Relaxed structures from a DFT study of interstitial O in a stack of monoclinic HfO2(010) between TiN(001) electrodes with 3.7 more O per nm²

They can include metastable forms and reference structures, such as a clean host or a free molecule. Learned potentials proposed many of the starting structures, and made any amorphous part.

A periodic cell (Hf56N60O121Ti60), relaxed in r2SCAN:
297
Lattice="10.59 0 0 3.6134 10.0883 0 -0.6001 1.0899 30.2853" pbc="T T T"
N 8.801 0.394 0.049
N 4.722 1.256 0.095
N 11.183 2.099 0.097
N 7.069 2.931 0.098
N 2.979 3.793 0.062
N 9.445 4.576 0.126
N 11.838 6.254 0.07
N 7.702 7.139 0.088
N 3.571 8.008 0.068
N 10.06 8.791 0.121
N 5.956 9.703 0.074
N 5.346 5.484 0.156
N 6.779 0.837 2.11
N 2.66 1.687 2.101
N 9.14 2.513 2.115
N 5.027 3.36 2.109
N 11.515 4.196 2.109
N 7.395 5.043 2.134
N 3.29 5.894 2.114
N 9.764 6.704 2.103
N 5.653 7.588 2.106
N 12.126 8.392 2.096
N 8.022 9.248 2.129
N 3.902 10.093 2.1
Ti 8.833 0.402 2.16
Ti 4.721 1.246 2.175
Ti 11.193 2.107 2.16
Ti 7.085 2.948 2.183
Ti 2.966 3.79 2.169
Ti 9.456 4.603 2.189
Ti 5.35 5.481 2.197
Ti 11.828 6.28 2.175
Ti 7.707 7.149 2.185
Ti 3.591 8.006 2.171
Ti 10.069 8.815 2.179
Ti 5.962 9.683 2.167
Ti 6.792 0.844 4.25
Ti 5.04 3.368 4.246
N 2.985 3.793 4.25
Ti 9.77 6.722 4.223
Ti 5.661 7.588 4.241
Ti 12.132 8.409 4.214
N 8.841 0.423 4.27
N 4.729 1.269 4.259
Ti 2.667 1.692 4.253
N 11.204 2.108 4.269
Ti 9.155 2.52 4.259
N 7.098 2.95 4.274
Ti 11.518 4.203 4.279
N 9.463 4.626 4.284
Ti 7.41 5.045 4.26
N 5.355 5.477 4.279
Ti 3.301 5.905 4.26
N 11.828 6.309 4.264
N 7.718 7.15 4.267
N 3.604 8.002 4.271
N 10.085 8.827 4.272
Ti 8.033 9.257 4.277
N 5.972 9.679 4.258
Ti 3.912 10.102 4.277
Ti 4.741 1.292 6.339
Ti 3.001 3.811 6.329
Ti 5.968 9.675 6.349
Ti 8.852 0.406 6.387
N 6.798 0.858 6.399
N 2.68 1.697 6.405
Ti 0.616 2.112 6.371
N 9.168 2.531 6.433
Ti 7.117 2.979 6.369
N 5.051 3.386 6.388
N 11.526 4.216 6.411
Ti 9.456 4.649 6.368
N 7.423 5.057 6.435
Ti 5.399 5.482 6.351
N 3.316 5.913 6.401
Ti 11.816 6.343 6.359
N 9.778 6.733 6.434
Ti 7.738 7.139 6.354
N 5.666 7.589 6.388
Ti 3.59 8.026 6.379
N 12.145 8.414 6.387
Ti 10.12 8.812 6.368
N 8.041 9.271 6.398
N 3.921 10.105 6.433
N 8.852 0.414 8.444
N 4.745 1.271 8.41
N 7.118 2.935 8.39
N 3.004 3.828 8.372
N 11.864 6.283 8.352
N 7.708 7.198 8.351
N 3.601 8.04 8.45
N 10.093 8.91 8.379
N 5.995 9.698 8.417
N 0.647 2.129 8.49
N 9.48 4.633 8.501
N 5.391 5.487 8.465
Ti 8.052 9.307 8.532
Ti 6.827 0.879 8.566
Ti 2.694 1.669 8.571
Ti 4.988 3.412 8.614
Ti 11.591 4.242 8.585
Ti 3.338 5.941 8.554
Ti 3.915 10.091 8.63
Ti 9.203 2.548 8.686
Ti 5.741 7.59 8.677
Ti 7.43 5.021 8.846
Ti 9.705 6.678 8.798
Ti 12.035 8.31 8.942
O 10.767 7.41 10.24
O 4.75 3.286 10.399
O 3.204 6.279 10.42
O 7.028 0.985 10.529
O 2.588 1.587 10.507
O 1.239 4.174 10.506
O 8.557 6.405 10.492
O 5.678 7.744 10.468
O 8.157 9.294 10.502
O 9.426 2.286 10.564
O 7.213 4.221 10.569
O 12.655 8.774 10.651
O 4.014 10.247 10.651
Hf 0.788 2.321 11.357
Hf 3.953 8.098 11.402
Hf 6.166 2.584 11.521
Hf 9.465 8.07 11.586
Hf 8.799 0.484 11.663
Hf 6.927 10.298 11.854
Hf 2.436 5.227 11.969
Hf 7.843 5.381 12.094
O 4.886 1.345 12.555
O 10.187 1.493 12.833
O 3.973 6.562 12.771
O 10.799 9.129 12.794
O 9.339 6.58 12.91
O 5.501 9.088 12.864
O 1.051 3.878 12.975
O 6.361 4 13.021
O 2.863 9.11 13.023
O 2.186 1.518 13.075
O 7.527 1.584 13.052
O 3.642 4.063 13.066
O 8.972 4.095 13.123
O 8.15 9.019 13.084
O 6.67 6.522 13.224
O 11.999 6.457 13.16
Hf 5.063 5.38 13.995
Hf 4.284 10.373 14.05
Hf 9.604 10.386 14.01
Hf 10.452 5.288 14.051
Hf 12.213 8.12 14.424
Hf 2.461 3.086 14.479
Hf 7.786 3.107 14.511
Hf 6.889 8.114 14.498
O 6.096 1.997 15.159
O 5.235 7.042 15.23
O 10.584 7.038 15.216
O 0.838 1.972 15.259
O 3.064 9.498 15.542
O 8.384 9.515 15.534
O 11.027 9.531 15.486
O 1.28 4.472 15.566
O 3.92 4.466 15.553
O 6.578 4.469 15.595
O 9.235 4.456 15.595
O 5.724 9.521 15.558
O 3.481 1.975 15.844
O 8.749 1.981 15.883
O 2.6 7.044 15.855
O 7.896 7.043 15.89
Hf 5.151 3.094 16.606
Hf 10.449 3.068 16.642
Hf 4.286 8.134 16.631
Hf 9.6 8.12 16.599
Hf 2.551 5.358 17.049
Hf 7.018 10.397 17.044
Hf 12.295 10.382 17.046
Hf 7.847 5.345 17.067
O 5.099 1.386 17.752
O 10.369 1.367 17.778
O 4.238 6.43 17.771
O 9.543 6.429 17.767
O 1.127 3.975 18.095
O 6.418 3.973 18.108
O 5.58 9.021 18.088
O 10.874 9.026 18.055
O 3.775 3.966 18.157
O 9.069 3.966 18.188
O 2.926 9.006 18.167
O 8.228 9.017 18.16
O 2.461 1.392 18.49
O 7.754 1.389 18.5
O 6.911 6.432 18.508
O 12.204 6.432 18.5
Hf 5.209 5.368 19.201
Hf 10.5 5.369 19.205
Hf 4.373 10.41 19.203
Hf 9.667 10.417 19.193
Hf 2.517 3.101 19.636
Hf 12.263 8.14 19.644
Hf 6.971 8.151 19.634
Hf 7.806 3.102 19.651
O 0.819 2.035 20.345
O 6.101 2.036 20.349
O 5.268 7.082 20.343
O 10.556 7.086 20.337
O 3.951 4.502 20.675
O 9.249 4.507 20.696
O 3.116 9.544 20.678
O 5.76 9.539 20.743
O 11.057 9.542 20.738
O 8.405 9.554 20.67
O 1.303 4.49 20.754
O 6.599 4.495 20.774
O 8.79 2.046 21.07
O 3.466 2.052 21.087
O 2.635 7.083 21.076
O 7.929 7.095 21.079
Hf 5.168 3.13 21.797
Hf 10.476 3.117 21.794
Hf 4.332 8.16 21.782
Hf 9.628 8.169 21.787
Hf 2.575 5.369 22.222
Hf 7.879 5.408 22.231
Hf 7.025 10.424 22.214
Hf 12.337 10.439 22.219
O -0.169 1.432 22.982
O 5.087 1.457 22.974
O 4.268 6.463 22.965
O 9.57 6.485 22.973
O 1.161 3.977 23.293
O 3.793 3.988 23.3
O 6.441 4.013 23.32
O 9.122 4.036 23.325
O 5.598 9.028 23.264
O 10.917 9.049 23.263
O 2.959 9.053 23.296
O 8.252 9.058 23.266
O 7.763 1.489 23.585
O 1.597 6.474 23.596
O 6.917 6.479 23.647
O 2.454 1.387 23.676
Hf 9.739 10.45 24.319
Hf 5.244 5.41 24.372
Hf 10.568 5.393 24.379
Hf 4.391 10.377 24.385
Hf 2.592 3.072 24.812
Hf 7.901 3.186 24.801
Hf 7.071 8.209 24.825
Hf 12.355 8.151 24.81
O 10.751 7.093 25.646
O 6.389 1.928 25.682
O 5.469 6.992 25.653
O 8.561 9.515 25.733
O 1.042 1.808 25.834
O 3.986 4.437 25.776
O 3.222 9.319 25.81
O 11.187 9.679 25.829
O 1.346 4.339 25.894
O 9.354 4.559 25.863
O 5.794 9.506 25.863
O 9.036 2.09 26.036
O 2.78 6.785 25.984
O 8.201 7.072 26.022
O 6.683 4.431 26.068
O 3.646 2.004 26.272
Hf 9.774 8.359 26.83
Hf 5.22 3.111 26.943
Hf 4.256 7.987 26.863
Hf 10.511 3.161 27.189
Hf 7.98 1.032 27.404
Hf 2.557 5.246 27.385
Hf 8.119 5.583 27.354
Hf 5.924 10.882 27.409
O 9.93 1.279 28.234
O 1.755 2.642 28.244
O 11.215 5.076 28.219
O 6.382 2.027 28.273
O 8.746 3.784 28.279
O 4.192 4.297 28.308
O 5.053 9.105 28.333
O 11.123 9.351 28.291
O 6.543 6.056 28.385
O 3.095 6.968 28.361
O 9.127 7.242 28.363
O 7.55 10.379 28.367
Ti 10.988 5.303 30.113
Ti 3.203 11.157 30.15
Ti 2.015 2.716 30.244
Ti 8.559 3.675 30.245
Ti 6.68 6.147 30.2
Ti 5.081 8.74 30.249
Ti 11.459 9.398 30.248
Ti 7.518 10.315 30.176
Ti 6.199 1.964 30.276
Ti 4.403 4.397 30.26
Ti 2.745 7.024 30.259
Ti 9.12 7.709 30.261

A periodic cell (Hf56N60O121Ti60), relaxed in r2SCAN:
297
Lattice="10.59 0 0 3.6134 10.0883 0 -0.6001 1.0899 30.2853" pbc="T T T"
N 8.797 0.391 0.05
N 4.718 1.253 0.095
N 11.18 2.096 0.097
N 7.066 2.928 0.098
N 2.975 3.791 0.061
N 9.441 4.573 0.126
N 11.835 6.252 0.07
N 7.699 7.136 0.088
N 3.567 8.005 0.067
N 10.057 8.789 0.121
N 5.952 9.7 0.075
N 5.343 5.481 0.156
N 6.775 0.834 2.11
N 2.656 1.684 2.101
N 9.136 2.51 2.114
N 5.023 3.357 2.109
N 11.511 4.193 2.109
N 7.391 5.04 2.134
N 3.287 5.892 2.114
N 9.76 6.701 2.103
N 5.649 7.585 2.106
N 12.122 8.389 2.095
N 8.018 9.245 2.129
N 3.898 10.09 2.1
Ti 8.829 0.399 2.16
Ti 4.717 1.242 2.175
Ti 11.189 2.104 2.16
Ti 7.081 2.945 2.183
Ti 2.963 3.787 2.168
Ti 9.452 4.601 2.189
Ti 5.346 5.478 2.196
Ti 11.824 6.277 2.174
Ti 7.703 7.146 2.185
Ti 3.587 8.004 2.171
Ti 10.065 8.812 2.179
Ti 5.958 9.68 2.168
Ti 5.037 3.365 4.245
N 2.981 3.791 4.249
Ti 9.766 6.719 4.222
Ti 5.657 7.585 4.241
Ti 12.128 8.406 4.214
N 8.837 0.42 4.269
Ti 6.788 0.841 4.25
N 4.725 1.266 4.258
Ti 2.663 1.689 4.253
N 11.2 2.105 4.269
Ti 9.151 2.517 4.258
N 7.094 2.947 4.274
Ti 11.514 4.201 4.279
N 9.459 4.623 4.284
Ti 7.406 5.041 4.26
N 5.351 5.474 4.279
Ti 3.297 5.902 4.26
N 11.824 6.306 4.263
N 7.714 7.147 4.267
N 3.6 7.999 4.271
N 10.082 8.824 4.272
Ti 8.029 9.254 4.276
N 5.968 9.676 4.258
Ti 3.908 10.099 4.277
Ti 4.737 1.29 6.338
Ti 2.997 3.808 6.329
Ti 5.964 9.673 6.349
Ti 8.848 0.403 6.385
N 6.795 0.855 6.399
N 2.676 1.694 6.405
Ti 0.612 2.109 6.371
N 9.164 2.529 6.432
Ti 7.114 2.975 6.368
N 5.048 3.383 6.387
N 11.522 4.214 6.411
Ti 9.452 4.646 6.368
N 7.42 5.054 6.435
Ti 5.395 5.478 6.35
N 3.312 5.911 6.401
Ti 11.812 6.341 6.358
N 9.775 6.73 6.433
Ti 7.735 7.138 6.353
N 5.663 7.586 6.387
Ti 3.587 8.023 6.378
N 12.141 8.411 6.386
Ti 10.116 8.81 6.368
N 8.038 9.268 6.398
N 3.918 10.102 6.432
N 8.849 0.411 8.443
N 4.741 1.268 8.41
N 7.115 2.932 8.389
N 3.001 3.825 8.372
N 11.86 6.281 8.352
N 7.706 7.194 8.352
N 3.598 8.038 8.449
N 10.089 8.907 8.379
N 5.992 9.695 8.416
N 0.643 2.127 8.489
N 9.477 4.631 8.5
N 5.386 5.485 8.465
Ti 8.048 9.305 8.532
Ti 6.823 0.877 8.565
Ti 2.692 1.667 8.57
Ti 4.984 3.409 8.614
Ti 11.585 4.24 8.583
Ti 3.334 5.938 8.553
Ti 3.912 10.088 8.63
Ti 9.199 2.544 8.686
Ti 5.738 7.587 8.675
Ti 7.429 5.02 8.844
Ti 9.704 6.678 8.799
Ti 12.032 8.308 8.942
O 10.766 7.41 10.24
O 4.748 3.281 10.399
O 3.2 6.278 10.419
O 7.026 0.983 10.529
O 2.584 1.585 10.506
O 1.236 4.173 10.505
O 8.561 6.401 10.492
O 5.676 7.74 10.467
O 8.156 9.293 10.501
O 9.423 2.283 10.565
O 7.209 4.221 10.568
O 4.011 10.245 10.649
O 12.652 8.773 10.651
Hf 0.786 2.32 11.357
Hf 3.95 8.096 11.4
Hf 6.166 2.584 11.52
Hf 9.464 8.071 11.587
Hf 8.797 0.482 11.664
Hf 6.928 10.298 11.854
Hf 2.435 5.225 11.968
Hf 7.844 5.379 12.093
O 4.887 1.344 12.556
O 10.188 1.491 12.833
O 3.973 6.562 12.769
O 10.801 9.129 12.794
O 9.34 6.58 12.91
O 5.504 9.089 12.862
O 1.051 3.878 12.974
O 6.362 3.999 13.02
O 2.864 9.108 13.022
O 2.187 1.518 13.075
O 7.528 1.584 13.052
O 3.643 4.062 13.065
O 8.973 4.094 13.122
O 8.152 9.018 13.083
O 6.672 6.521 13.222
O 11.999 6.457 13.159
Hf 5.064 5.38 13.993
Hf 4.287 10.372 14.049
Hf 9.605 10.386 14.01
Hf 10.453 5.288 14.05
Hf 12.215 8.119 14.424
Hf 2.463 3.086 14.479
Hf 7.788 3.107 14.511
Hf 6.892 8.113 14.498
O 6.098 1.997 15.159
O 5.238 7.042 15.229
O 10.586 7.038 15.216
O 0.84 1.971 15.259
O 3.067 9.497 15.54
O 8.386 9.515 15.534
O 11.029 9.53 15.487
O 1.283 4.471 15.566
O 3.923 4.466 15.552
O 6.581 4.468 15.595
O 9.238 4.456 15.595
O 5.727 9.521 15.556
O 3.484 1.975 15.843
O 8.752 1.981 15.882
O 2.603 7.044 15.854
O 7.899 7.043 15.889
Hf 5.154 3.094 16.606
Hf 10.452 3.068 16.642
Hf 4.289 8.133 16.63
Hf 9.603 8.121 16.599
Hf 2.554 5.357 17.048
Hf 7.02 10.397 17.043
Hf 12.297 10.382 17.046
Hf 7.85 5.345 17.067
O 5.101 1.386 17.751
O 10.372 1.367 17.778
O 4.24 6.429 17.77
O 9.546 6.429 17.767
O 1.13 3.975 18.095
O 6.421 3.973 18.108
O 5.582 9.021 18.087
O 10.877 9.025 18.056
O 3.777 3.966 18.156
O 9.072 3.966 18.187
O 2.929 9.006 18.166
O 8.23 9.017 18.159
O 2.463 1.392 18.489
O 7.757 1.389 18.499
O 6.914 6.432 18.508
O 12.206 6.431 18.499
Hf 5.211 5.367 19.201
Hf 10.503 5.368 19.204
Hf 4.376 10.409 19.203
Hf 9.669 10.417 19.192
Hf 2.519 3.101 19.635
Hf 12.265 8.14 19.643
Hf 6.974 8.151 19.633
Hf 7.808 3.102 19.651
O 0.82 2.035 20.344
O 6.103 2.036 20.349
O 5.27 7.082 20.342
O 10.558 7.085 20.336
O 3.953 4.502 20.674
O 9.251 4.506 20.695
O 3.118 9.543 20.677
O 5.762 9.539 20.742
O 11.059 9.542 20.738
O 8.407 9.553 20.67
O 1.305 4.49 20.754
O 6.601 4.495 20.773
O 8.791 2.046 21.069
O 3.468 2.051 21.087
O 2.637 7.082 21.075
O 7.93 7.094 21.079
Hf 5.17 3.129 21.796
Hf 10.477 3.116 21.793
Hf 4.334 8.159 21.781
Hf 9.63 8.168 21.786
Hf 2.577 5.368 22.221
Hf 7.881 5.407 22.23
Hf 7.027 10.423 22.214
Hf 12.338 10.439 22.218
O -0.168 1.431 22.981
O 5.088 1.456 22.974
O 4.269 6.463 22.965
O 9.571 6.484 22.973
O 1.162 3.976 23.293
O 3.794 3.987 23.3
O 6.442 4.012 23.32
O 9.123 4.035 23.325
O 5.599 9.027 23.263
O 10.918 9.047 23.262
O 2.96 9.052 23.294
O 8.253 9.057 23.265
O 7.764 1.487 23.585
O 1.598 6.473 23.595
O 6.918 6.478 23.646
O 2.455 1.386 23.675
Hf 9.739 10.448 24.318
Hf 5.244 5.409 24.371
Hf 10.568 5.391 24.379
Hf 4.391 10.375 24.384
Hf 2.592 3.071 24.811
Hf 7.902 3.185 24.8
Hf 12.355 8.149 24.809
Hf 7.072 8.207 24.823
O 10.751 7.091 25.646
O 6.393 1.925 25.686
O 5.468 6.99 25.651
O 8.561 9.513 25.733
O 1.042 1.806 25.833
O 3.985 4.436 25.775
O 3.222 9.317 25.808
O 11.187 9.676 25.828
O 1.345 4.337 25.893
O 9.352 4.558 25.862
O 5.794 9.504 25.862
O 9.037 2.089 26.034
O 2.779 6.784 25.983
O 8.2 7.071 26.022
O 6.682 4.43 26.067
O 3.647 2.002 26.271
Hf 9.773 8.357 26.83
Hf 5.219 3.111 26.943
Hf 4.255 7.986 26.862
Hf 10.509 3.158 27.189
Hf 7.975 1.031 27.4
Hf 2.555 5.245 27.384
Hf 8.119 5.581 27.354
Hf 5.925 10.88 27.406
O 9.923 1.277 28.233
O 1.752 2.637 28.243
O 11.213 5.073 28.218
O 6.379 2.026 28.273
O 8.744 3.782 28.279
O 4.188 4.294 28.307
O 5.051 9.104 28.332
O 11.118 9.351 28.291
O 6.541 6.054 28.384
O 3.093 6.967 28.36
O 9.125 7.24 28.363
O 7.549 10.375 28.367
Ti 10.985 5.3 30.112
Ti 3.198 11.155 30.148
Ti 2.011 2.713 30.243
Ti 8.555 3.673 30.246
Ti 6.676 6.144 30.198
Ti 5.077 8.737 30.249
Ti 11.455 9.396 30.247
Ti 7.515 10.312 30.176
Ti 6.195 1.962 30.276
Ti 4.4 4.394 30.261
Ti 2.741 7.022 30.258
Ti 9.116 7.706 30.262

A periodic cell (Hf56N60O121Ti60), relaxed in r2SCAN:
297
Lattice="10.59 0 0 3.6134 10.0883 0 -0.6001 1.0899 30.2853" pbc="T T T"
N 8.777 0.378 0.04
N 4.698 1.241 0.093
N 11.162 2.086 0.086
N 7.043 2.915 0.086
N 2.953 3.784 0.055
N 9.421 4.566 0.111
N 5.321 5.468 0.139
N 11.815 6.244 0.074
N 7.683 7.124 0.077
N 3.542 7.998 0.06
N 10.037 8.778 0.127
N 5.932 9.692 0.068
N 6.749 0.819 2.105
N 2.632 1.671 2.097
N 9.112 2.497 2.099
N 4.995 3.343 2.1
N 11.487 4.181 2.104
N 7.366 5.026 2.115
N 3.261 5.878 2.108
N 9.739 6.688 2.103
N 5.625 7.57 2.088
N 12.097 8.374 2.102
N 7.995 9.232 2.126
N 3.875 10.076 2.092
Ti 8.806 0.386 2.155
Ti 4.692 1.229 2.172
Ti 11.165 2.087 2.152
Ti 7.056 2.935 2.174
Ti 2.936 3.772 2.16
Ti 9.426 4.587 2.175
Ti 5.321 5.461 2.176
Ti 11.796 6.267 2.178
Ti 7.68 7.128 2.175
Ti 3.564 7.995 2.164
Ti 10.042 8.793 2.18
Ti 5.933 9.672 2.154
Ti 2.632 1.674 4.244
Ti 9.121 2.497 4.223
Ti 4.999 3.349 4.232
N 2.949 3.774 4.248
Ti 7.368 5.02 4.236
Ti 5.634 7.562 4.199
Ti 12.102 8.396 4.238
N 8.808 0.405 4.261
Ti 6.756 0.822 4.256
N 4.693 1.25 4.253
N 11.169 2.087 4.262
N 7.062 2.929 4.263
Ti 11.49 4.181 4.275
N 9.427 4.601 4.269
N 5.321 5.455 4.261
Ti 3.266 5.881 4.261
N 11.796 6.289 4.26
Ti 9.738 6.699 4.253
N 7.684 7.127 4.253
N 3.574 7.981 4.255
N 10.052 8.808 4.261
Ti 7.999 9.241 4.277
N 5.938 9.656 4.252
Ti 3.881 10.082 4.273
Ti 4.691 1.27 6.329
Ti 2.958 3.793 6.335
Ti 11.797 6.305 6.34
Ti 7.654 7.117 6.332
N 5.636 7.558 6.343
Ti 10.067 8.797 6.344
Ti 8.814 0.416 6.369
N 6.755 0.832 6.407
N 2.637 1.673 6.4
Ti 0.574 2.107 6.374
N 9.121 2.508 6.408
Ti 7.072 2.956 6.354
N 5.004 3.361 6.37
N 11.489 4.204 6.419
Ti 9.411 4.586 6.356
N 7.375 5.027 6.39
Ti 5.345 5.477 6.352
N 3.268 5.895 6.407
N 9.738 6.697 6.401
Ti 3.599 7.984 6.355
N 12.111 8.395 6.401
N 8.007 9.243 6.397
Ti 5.942 9.619 6.365
N 3.887 10.077 6.42
N 7.699 7.161 8.347
N 8.811 0.403 8.418
N 4.687 1.261 8.425
N 0.601 2.119 8.444
N 7.05 2.91 8.383
N 2.957 3.792 8.377
N 5.32 5.452 8.382
N 3.607 7.999 8.417
N 10.058 8.798 8.414
N 5.972 9.676 8.391
N 9.431 4.571 8.456
Ti 3.302 6.016 8.548
N 11.793 6.324 8.46
Ti 8.058 9.312 8.51
Ti 6.802 0.89 8.559
Ti 2.609 1.606 8.573
Ti 4.899 3.36 8.609
Ti 11.581 4.236 8.605
Ti 9.711 6.63 8.557
Ti 3.855 9.968 8.584
Ti 11.994 8.385 8.726
Ti 9.187 2.558 8.802
Ti 7.317 4.915 8.956
Ti 5.935 7.38 9.047
O 4.847 3.405 10.407
O 6.649 6.117 10.374
O 9.354 6.57 10.412
O 7.075 1.011 10.513
O 2.405 1.462 10.53
O 1.329 4.226 10.536
O 3.364 6.42 10.482
O 8.34 9.327 10.48
O 9.613 2.173 10.586
O 7.699 3.947 10.6
O 11.698 8.564 10.608
O 3.534 9.823 10.56
O 5.865 8.448 10.672
Hf 0.86 2.449 11.523
Hf 6.259 2.629 11.527
Hf 9.788 8.258 11.485
Hf 4.157 8.1 11.588
Hf 12.405 10.491 11.642
Hf 6.938 10.147 11.789
Hf 7.958 5.56 11.908
Hf 2.577 5.273 11.996
O 4.95 1.33 12.476
O 10.232 1.429 12.831
O 9.46 6.711 12.816
O 4.081 6.53 12.869
O 7.596 1.661 13.017
O 1.138 3.925 13.01
O 6.468 4.08 12.963
O 2.892 9.05 12.979
O 8.233 9.018 13.039
O 5.531 9.09 13.018
O 10.905 9.233 12.951
O 2.251 1.519 13.084
O 3.736 4.057 13.083
O 9.047 4.221 13.077
O 12.089 6.503 13.145
O 6.816 6.541 13.264
Hf 5.213 5.367 14.039
Hf 10.488 5.388 14.009
Hf 9.609 10.471 14.001
Hf 4.337 10.417 14.11
Hf 7.882 3.191 14.447
Hf 2.55 3.111 14.498
Hf 6.983 8.141 14.511
Hf 12.257 8.171 14.463
O 6.153 2.079 15.12
O 10.639 7.085 15.216
O 0.909 2.008 15.267
O 5.339 7.058 15.264
O 3.107 9.517 15.531
O 8.435 9.556 15.521
O 1.353 4.503 15.567
O 4.002 4.485 15.571
O 6.662 4.508 15.588
O 9.309 4.513 15.574
O 5.779 9.548 15.606
O 11.071 9.574 15.555
O 3.551 1.996 15.857
O 8.81 2.034 15.855
O 2.666 7.07 15.869
O 7.98 7.086 15.914
Hf 5.228 3.114 16.615
Hf 10.505 3.123 16.629
Hf 4.352 8.146 16.636
Hf 9.665 8.174 16.614
Hf 12.344 10.44 17.05
Hf 2.611 5.38 17.051
Hf 7.919 5.385 17.069
Hf 7.069 10.42 17.058
O 5.17 1.405 17.748
O 10.431 1.41 17.765
O 4.297 6.454 17.784
O 9.615 6.464 17.771
O 1.184 4.004 18.099
O 6.48 4.002 18.107
O 5.629 9.038 18.113
O 10.929 9.056 18.092
O 3.834 3.986 18.166
O 9.128 3.998 18.182
O 2.976 9.047 18.161
O 8.282 9.043 18.162
O 2.515 1.415 18.497
O 7.805 1.426 18.503
O 6.969 6.455 18.514
O 12.263 6.457 18.505
Hf 5.262 5.387 19.207
Hf 10.558 5.396 19.208
Hf 4.415 10.436 19.198
Hf 9.718 10.441 19.206
Hf 2.565 3.127 19.636
Hf 7.015 8.175 19.636
Hf 12.311 8.172 19.639
Hf 7.856 3.136 19.651
O 0.862 2.058 20.345
O 10.608 7.108 20.345
O 6.15 2.063 20.353
O 5.319 7.098 20.352
O 3.996 4.523 20.679
O 9.294 4.529 20.694
O 3.157 9.566 20.675
O 5.798 9.561 20.748
O 8.447 9.574 20.673
O 11.098 9.567 20.748
O 1.347 4.511 20.757
O 6.643 4.517 20.775
O 3.508 2.07 21.088
O 8.829 2.068 21.071
O 2.679 7.103 21.075
O 7.973 7.114 21.082
Hf 5.206 3.146 21.798
Hf 10.514 3.133 21.79
Hf 4.369 8.177 21.778
Hf 9.668 8.184 21.788
Hf 2.612 5.391 22.221
Hf 7.915 5.428 22.232
Hf 7.059 10.441 22.215
Hf 12.371 10.46 22.22
O -0.138 1.449 22.983
O 5.117 1.474 22.979
O 4.298 6.482 22.969
O 9.6 6.501 22.978
O 1.192 3.989 23.294
O 3.822 4.002 23.302
O 6.471 4.025 23.32
O 9.151 4.05 23.324
O 5.629 9.039 23.265
O 2.987 9.067 23.292
O 8.283 9.073 23.266
O 10.947 9.061 23.269
O 7.787 1.5 23.585
O 1.62 6.486 23.591
O 6.942 6.491 23.644
O 2.48 1.398 23.676
Hf 9.763 10.458 24.319
Hf 5.268 5.419 24.371
Hf 10.592 5.399 24.379
Hf 4.415 10.383 24.381
Hf 2.61 3.083 24.806
Hf 7.922 3.198 24.796
Hf 7.093 8.218 24.82
Hf 12.375 8.161 24.803
O 5.49 7 25.65
O 10.773 7.097 25.645
O 6.414 1.933 25.693
O 8.58 9.522 25.733
O 1.054 1.812 25.83
O 3.999 4.447 25.773
O 3.243 9.32 25.803
O 11.206 9.682 25.833
O 1.356 4.34 25.891
O 9.366 4.564 25.86
O 5.813 9.512 25.86
O 9.047 2.09 26.032
O 2.795 6.786 25.978
O 8.218 7.074 26.02
O 6.695 4.439 26.059
O 3.657 2.012 26.275
Hf 9.786 8.359 26.824
Hf 5.225 3.123 26.938
Hf 4.267 7.986 26.858
Hf 10.511 3.157 27.186
Hf 7.97 1.044 27.396
Hf 2.555 5.25 27.379
Hf 8.125 5.58 27.352
Hf 5.927 10.882 27.402
O 9.919 1.272 28.228
O 1.746 2.635 28.242
O 11.203 5.074 28.211
O 6.361 2.022 28.273
O 8.732 3.77 28.267
O 4.178 4.292 28.304
O 5.045 9.108 28.328
O 11.108 9.358 28.292
O 6.538 6.048 28.37
O 3.077 6.973 28.355
O 9.127 7.246 28.359
O 7.545 10.367 28.366
Ti 10.965 5.29 30.104
Ti 3.182 11.144 30.136
Ti 1.991 2.705 30.24
Ti 8.535 3.656 30.244
Ti 6.658 6.13 30.189
Ti 2.718 7.013 30.246
Ti 9.091 7.697 30.244
Ti 11.439 9.392 30.236
Ti 7.496 10.302 30.171
Ti 6.173 1.955 30.264
Ti 4.38 4.386 30.259
Ti 5.058 8.726 30.252
